Relaxed surfaces of Hf2ZrGe2 (Cmmm)

Miller indices refer to the conventional cell with roughly a = 10.1 Å, b = 10.1 Å, c = 3.7 Å. A slab's termination, or an adsorbate's site, needn't be the most stable one. Unless it was free, the lattice is the bulk crystal's, which may come from another functional.

A (311) slab (24 Ge, 24 Hf and 12 Zr atoms), relaxed in r2SCAN:
60
Lattice="10.3184 0 0 -4.9638 15.1954 0 0 0 22.2703" pbc="T T F"
Hf -1.034 9.73 7.808
Ge 0.505 1.338 8.339
Ge -0.759 5.148 8.291
Ge 3.187 8.977 8.315
Ge 1.94 12.75 8.304
Zr 3.284 1.034 8.452
Zr 5.932 8.639 8.49
Ge -3.237 11.22 8.624
Ge 4.367 3.636 8.651
Hf 6.739 5.071 8.822
Hf 0.855 7.512 8.773
Hf 3.563 15.048 8.779
Hf 3.936 6.339 8.871
Ge -1.969 7.381 8.899
Hf -0.871 12.618 8.885
Hf -3.725 13.935 8.933
Ge 0.709 14.907 8.892
Zr 1.551 3.909 9.193
Zr 4.253 11.523 9.196
Hf 1.237 10.483 9.712
Hf 9.039 2.938 9.811
Zr 5.973 1.927 10.506
Zr -1.68 9.533 10.737
Ge 3.159 2.324 10.845
Ge 1.978 6.03 10.844
Ge 5.82 9.911 10.919
Ge 4.682 13.615 10.897
Hf -0.848 5.891 11.148
Hf 6.493 7.159 11.135
Hf 3.517 8.427 11.123
Hf 1.826 13.452 11.117
Hf -1.148 14.757 11.135
Hf 0.842 0.866 11.153
Ge 8.304 0.703 11.373
Ge 7.166 4.407 11.351
Ge 0.691 8.288 11.427
Ge -0.491 11.994 11.426
Zr 4.349 4.785 11.533
Zr -3.304 12.391 11.764
Hf 3.947 11.38 12.459
Hf 1.431 3.835 12.558
Zr 8.734 2.795 13.075
Zr 1.117 10.409 13.078
Hf 6.394 0.383 13.337
Hf 3.54 1.7 13.386
Ge 4.638 6.937 13.372
Hf -1.267 7.979 13.399
Hf 6.248 9.247 13.448
Ge -3.004 14.607 13.378
Hf 1.814 6.806 13.497
Hf 4.46 14.466 13.491
Ge 5.905 3.098 13.647
Ge -1.699 10.682 13.619
Zr 7.055 5.679 13.78
Zr -0.615 13.284 13.818
Ge 2.163 12.979 13.932
Ge 0.728 1.568 13.966
Ge -0.519 5.341 13.955
Ge 3.427 9.17 13.979
Hf 3.702 4.588 14.462

A (311) slab with H added as an adsorbate (24 Ge, 1 H, 24 Hf and 12 Zr atoms), relaxed in r2SCAN with the first 33 atoms held:
61
Lattice="10.3184 0 0 -4.9638 15.1954 0 0 0 22.2703" pbc="T T F"
Hf -1.034 9.73 6.558
Ge -0.759 5.148 7.041
Ge 0.505 1.338 7.089
Ge 3.187 8.977 7.065
Ge 1.94 12.75 7.054
Zr 3.284 1.034 7.202
Zr 5.932 8.639 7.24
Ge 4.367 3.636 7.401
Ge -3.237 11.22 7.374
Hf 0.855 7.512 7.523
Hf 3.563 15.048 7.529
Hf 6.739 5.071 7.572
Hf 3.936 6.339 7.621
Ge -1.969 7.381 7.649
Hf -0.871 12.618 7.635
Ge 0.709 14.907 7.642
Hf -3.725 13.935 7.683
Zr 1.551 3.909 7.943
Zr 4.253 11.523 7.946
Hf 1.237 10.483 8.462
Hf 9.039 2.938 8.561
Zr 5.973 1.927 9.256
Zr -1.68 9.533 9.487
Ge 3.159 2.324 9.595
Ge 1.978 6.03 9.594
Ge 4.682 13.615 9.647
Ge 5.82 9.911 9.669
Hf 0.842 0.866 9.903
Hf -0.848 5.891 9.898
Hf 6.493 7.159 9.885
Hf 3.517 8.427 9.873
Hf 1.826 13.452 9.867
Hf -1.148 14.757 9.885
Ge 8.308 0.709 10.127
Ge 7.164 4.412 10.112
Ge 0.697 8.292 10.171
Ge -0.492 11.995 10.176
Zr 4.344 4.782 10.281
Zr -3.309 12.383 10.525
Hf 3.935 11.385 11.207
Hf 1.429 3.834 11.3
Zr 8.73 2.809 11.835
Zr 1.122 10.407 11.827
Hf 6.399 0.386 12.092
Hf 3.551 1.702 12.134
Ge 4.612 6.928 12.095
Hf -1.276 7.971 12.136
Ge -3.002 14.61 12.13
Hf 1.807 6.81 12.243
Hf 6.264 9.189 12.192
Hf 4.462 14.469 12.242
Ge -1.696 10.696 12.332
Ge 5.913 3.108 12.395
Zr 7.043 5.725 12.545
Zr -0.616 13.294 12.573
Ge 0.729 1.57 12.716
Ge -0.516 5.335 12.702
Ge 3.436 9.174 12.734
Ge 2.164 12.985 12.686
Hf 3.689 4.582 13.213
H 7.396 7.737 13.313

A (311) slab with H added as an adsorbate (24 Ge, 1 H, 24 Hf and 12 Zr atoms), relaxed in r2SCAN with the first 33 atoms held:
61
Lattice="10.3184 0 0 -4.9638 15.1954 0 0 0 22.2703" pbc="T T F"
Hf -1.034 9.73 6.558
Ge -0.759 5.148 7.041
Ge 0.505 1.338 7.089
Ge 3.187 8.977 7.065
Ge 1.94 12.75 7.054
Zr 3.284 1.034 7.202
Zr 5.932 8.639 7.24
Ge 4.367 3.636 7.401
Ge -3.237 11.22 7.374
Hf 0.855 7.512 7.523
Hf 3.563 15.048 7.529
Hf 6.739 5.071 7.572
Hf 3.936 6.339 7.621
Ge -1.969 7.381 7.649
Hf -0.871 12.618 7.635
Ge 0.709 14.907 7.642
Hf -3.725 13.935 7.683
Zr 1.551 3.909 7.943
Zr 4.253 11.523 7.946
Hf 1.237 10.483 8.462
Hf 9.039 2.938 8.561
Zr 5.973 1.927 9.256
Zr -1.68 9.533 9.487
Ge 3.159 2.324 9.595
Ge 1.978 6.03 9.594
Ge 4.682 13.615 9.647
Ge 5.82 9.911 9.669
Hf 0.842 0.866 9.903
Hf -0.848 5.891 9.898
Hf 6.493 7.159 9.885
Hf 3.517 8.427 9.873
Hf 1.826 13.452 9.867
Hf -1.148 14.757 9.885
Ge 8.304 0.7 10.122
Ge 7.163 4.404 10.098
Ge 0.693 8.285 10.18
Ge -0.488 11.992 10.178
Zr 4.346 4.784 10.284
Zr -3.301 12.389 10.505
Hf 3.95 11.379 11.2
Hf 1.418 3.819 11.277
Zr 8.711 2.783 11.829
Zr 1.128 10.397 11.825
Hf 6.387 0.381 12.088
Hf 3.531 1.692 12.141
Ge 4.661 6.968 12.079
Ge -3.005 14.603 12.127
Hf -1.255 7.972 12.153
Hf 6.26 9.262 12.196
Hf 4.461 14.463 12.242
Hf 1.827 6.775 12.336
Ge -1.689 10.68 12.371
Ge 5.894 3.083 12.452
Zr 7.043 5.655 12.531
Zr -0.612 13.28 12.568
Ge 0.729 1.572 12.712
Ge -0.542 5.317 12.678
Ge 3.451 9.178 12.729
Ge 2.165 12.975 12.676
Hf 3.696 4.686 13.225
H 2.505 6.027 14.051

A (311) slab with H added as an adsorbate (24 Ge, 1 H, 24 Hf and 12 Zr atoms), relaxed in r2SCAN with the first 33 atoms held:
61
Lattice="10.3184 0 0 -4.9638 15.1954 0 0 0 22.2703" pbc="T T F"
Hf -1.034 9.73 6.558
Ge -0.759 5.148 7.041
Ge 0.505 1.338 7.089
Ge 3.187 8.977 7.065
Ge 1.94 12.75 7.054
Zr 3.284 1.034 7.202
Zr 5.932 8.639 7.24
Ge 4.367 3.636 7.401
Ge -3.237 11.22 7.374
Hf 0.855 7.512 7.523
Hf 3.563 15.048 7.529
Hf 6.739 5.071 7.572
Hf 3.936 6.339 7.621
Ge -1.969 7.381 7.649
Hf -0.871 12.618 7.635
Ge 0.709 14.907 7.642
Hf -3.725 13.935 7.683
Zr 1.551 3.909 7.943
Zr 4.253 11.523 7.946
Hf 1.237 10.483 8.462
Hf 9.039 2.938 8.561
Zr 5.973 1.927 9.256
Zr -1.68 9.533 9.487
Ge 3.159 2.324 9.595
Ge 1.978 6.03 9.594
Ge 4.682 13.615 9.647
Ge 5.82 9.911 9.669
Hf 0.842 0.866 9.903
Hf -0.848 5.891 9.898
Hf 6.493 7.159 9.885
Hf 3.517 8.427 9.873
Hf 1.826 13.452 9.867
Hf -1.148 14.757 9.885
Ge 8.304 0.702 10.123
Ge 7.163 4.406 10.101
Ge 0.692 8.297 10.123
Ge -0.478 11.981 10.184
Zr 4.345 4.787 10.288
Zr -3.3 12.393 10.491
Hf 3.95 11.387 11.192
Hf 1.423 3.84 11.31
Zr 8.727 2.794 11.82
Zr 1.083 10.319 11.915
Hf 6.393 0.379 12.091
Hf 3.533 1.695 12.134
Ge 4.631 6.937 12.127
Hf -1.256 7.98 12.148
Ge -3.008 14.601 12.126
Hf 1.778 6.883 12.243
Hf 6.245 9.248 12.19
Hf 4.452 14.457 12.242
Ge -1.728 10.702 12.343
Ge 5.89 3.095 12.401
Zr 7.042 5.674 12.531
Zr -0.61 13.283 12.567
Ge 0.723 1.567 12.712
Ge -0.532 5.335 12.693
Ge 3.485 9.178 12.711
Ge 2.157 12.953 12.673
H 0.551 8.432 12.947
Hf 3.684 4.593 13.215

A (311) slab with OH added as an adsorbate (24 Ge, 1 H, 24 Hf, 1 O and 12 Zr atoms), relaxed in r2SCAN with the first 33 atoms held:
62
Lattice="10.3184 0 0 -4.9638 15.1954 0 0 0 22.2703" pbc="T T F"
Hf -1.034 9.73 6.558
Ge -0.759 5.148 7.041
Ge 0.505 1.338 7.089
Ge 3.187 8.977 7.065
Ge 1.94 12.75 7.054
Zr 3.284 1.034 7.202
Zr 5.932 8.639 7.24
Ge 4.367 3.636 7.401
Ge -3.237 11.22 7.374
Hf 0.855 7.512 7.523
Hf 3.563 15.048 7.529
Hf 6.739 5.071 7.572
Hf 3.936 6.339 7.621
Ge -1.969 7.381 7.649
Hf -0.871 12.618 7.635
Ge 0.709 14.907 7.642
Hf -3.725 13.935 7.683
Zr 1.551 3.909 7.943
Zr 4.253 11.523 7.946
Hf 1.237 10.483 8.462
Hf 9.039 2.938 8.561
Zr 5.973 1.927 9.256
Zr -1.68 9.533 9.487
Ge 3.159 2.324 9.595
Ge 1.978 6.03 9.594
Ge 4.682 13.615 9.647
Ge 5.82 9.911 9.669
Hf 0.842 0.866 9.903
Hf -0.848 5.891 9.898
Hf 6.493 7.159 9.885
Hf 3.517 8.427 9.873
Hf 1.826 13.452 9.867
Hf -1.148 14.757 9.885
Ge 8.304 0.699 10.121
Ge 7.165 4.404 10.099
Ge 0.694 8.279 10.187
Ge -0.487 11.991 10.179
Zr 4.347 4.784 10.269
Zr -3.301 12.389 10.506
Hf 3.951 11.382 11.197
Hf 1.408 3.812 11.265
Zr 8.716 2.781 11.826
Zr 1.124 10.39 11.831
Ge 4.659 6.967 12.047
Hf 6.389 0.378 12.087
Hf 3.53 1.697 12.149
Ge -3.004 14.602 12.125
Hf -1.25 7.973 12.159
Hf 6.261 9.263 12.197
Hf 4.462 14.459 12.241
Ge 5.902 3.08 12.44
Hf 1.82 6.789 12.384
Ge -1.693 10.681 12.369
Zr 7.032 5.66 12.533
Zr -0.61 13.282 12.568
Ge 0.728 1.565 12.713
Ge -0.555 5.312 12.666
Ge 3.458 9.191 12.72
Ge 2.165 12.973 12.678
Hf 3.74 4.687 13.254
O 2.462 5.929 14.325
H 1.695 5.608 14.813

A (311) slab with OH added as an adsorbate (24 Ge, 1 H, 24 Hf, 1 O and 12 Zr atoms), relaxed in r2SCAN with the first 33 atoms held:
62
Lattice="10.3184 0 0 -4.9638 15.1954 0 0 0 22.2703" pbc="T T F"
Hf -1.034 9.73 6.558
Ge -0.759 5.148 7.041
Ge 0.505 1.338 7.089
Ge 3.187 8.977 7.065
Ge 1.94 12.75 7.054
Zr 3.284 1.034 7.202
Zr 5.932 8.639 7.24
Ge 4.367 3.636 7.401
Ge -3.237 11.22 7.374
Hf 0.855 7.512 7.523
Hf 3.563 15.048 7.529
Hf 6.739 5.071 7.572
Hf 3.936 6.339 7.621
Ge -1.969 7.381 7.649
Hf -0.871 12.618 7.635
Ge 0.709 14.907 7.642
Hf -3.725 13.935 7.683
Zr 1.551 3.909 7.943
Zr 4.253 11.523 7.946
Hf 1.237 10.483 8.462
Hf 9.039 2.938 8.561
Zr 5.973 1.927 9.256
Zr -1.68 9.533 9.487
Ge 3.159 2.324 9.595
Ge 1.978 6.03 9.594
Ge 4.682 13.615 9.647
Ge 5.82 9.911 9.669
Hf 0.842 0.866 9.903
Hf -0.848 5.891 9.898
Hf 6.493 7.159 9.885
Hf 3.517 8.427 9.873
Hf 1.826 13.452 9.867
Hf -1.148 14.757 9.885
Ge 8.308 0.711 10.127
Ge 7.168 4.414 10.114
Ge 0.698 8.293 10.168
Ge -0.488 11.995 10.174
Zr 4.345 4.772 10.265
Zr -3.313 12.387 10.52
Hf 3.939 11.39 11.203
Hf 1.422 3.83 11.289
Zr 8.724 2.808 11.835
Zr 1.126 10.396 11.835
Ge 4.578 6.914 12.042
Hf 6.4 0.39 12.092
Hf 3.551 1.7 12.133
Hf -1.224 7.993 12.148
Ge -3.004 14.609 12.13
Hf 1.797 6.823 12.245
Hf 6.26 9.167 12.216
Hf 4.459 14.474 12.241
Ge -1.697 10.739 12.287
Ge 5.91 3.115 12.398
Zr 7.02 5.742 12.564
Zr -0.607 13.31 12.572
Ge 0.731 1.573 12.715
Ge -0.507 5.326 12.689
Ge 3.463 9.181 12.742
Ge 2.167 12.984 12.688
Hf 3.688 4.589 13.199
O 7.403 7.783 13.59
H 7.587 7.949 14.522

A (311) slab with OH added as an adsorbate (24 Ge, 1 H, 24 Hf, 1 O and 12 Zr atoms), relaxed in r2SCAN with the first 33 atoms held:
62
Lattice="10.3184 0 0 -4.9638 15.1954 0 0 0 22.2703" pbc="T T F"
Hf -1.034 9.73 6.558
Ge -0.759 5.148 7.041
Ge 0.505 1.338 7.089
Ge 3.187 8.977 7.065
Ge 1.94 12.75 7.054
Zr 3.284 1.034 7.202
Zr 5.932 8.639 7.24
Ge 4.367 3.636 7.401
Ge -3.237 11.22 7.374
Hf 0.855 7.512 7.523
Hf 3.563 15.048 7.529
Hf 6.739 5.071 7.572
Hf 3.936 6.339 7.621
Ge -1.969 7.381 7.649
Hf -0.871 12.618 7.635
Ge 0.709 14.907 7.642
Hf -3.725 13.935 7.683
Zr 1.551 3.909 7.943
Zr 4.253 11.523 7.946
Hf 1.237 10.483 8.462
Hf 9.039 2.938 8.561
Zr 5.973 1.927 9.256
Zr -1.68 9.533 9.487
Ge 3.159 2.324 9.595
Ge 1.978 6.03 9.594
Ge 4.682 13.615 9.647
Ge 5.82 9.911 9.669
Hf 0.842 0.866 9.903
Hf -0.848 5.891 9.898
Hf 6.493 7.159 9.885
Hf 3.517 8.427 9.873
Hf 1.826 13.452 9.867
Hf -1.148 14.757 9.885
Ge 8.306 0.702 10.122
Ge 7.17 4.407 10.101
Ge 0.692 8.291 10.174
Ge -0.49 11.993 10.178
Zr 4.361 4.785 10.26
Zr -3.303 12.389 10.506
Hf 3.95 11.38 11.208
Hf 1.42 3.83 11.304
Zr 8.731 2.793 11.822
Zr 1.121 10.406 11.832
Hf 6.392 0.385 12.088
Hf 3.539 1.691 12.136
Ge 4.636 6.95 12.108
Hf -1.265 7.98 12.146
Ge -3.006 14.604 12.127
Hf 6.25 9.258 12.199
Hf 4.462 14.464 12.24
Hf 1.792 6.817 12.253
Ge 5.906 3.095 12.382
Ge -1.695 10.687 12.363
Zr 7.058 5.683 12.531
Zr -0.61 13.287 12.568
Ge 0.729 1.569 12.712
Ge -0.519 5.336 12.698
Ge 3.439 9.167 12.727
Ge 2.163 12.978 12.679
Hf 3.754 4.617 13.36
O 3.365 4.66 15.229
H 2.894 4.546 16.051
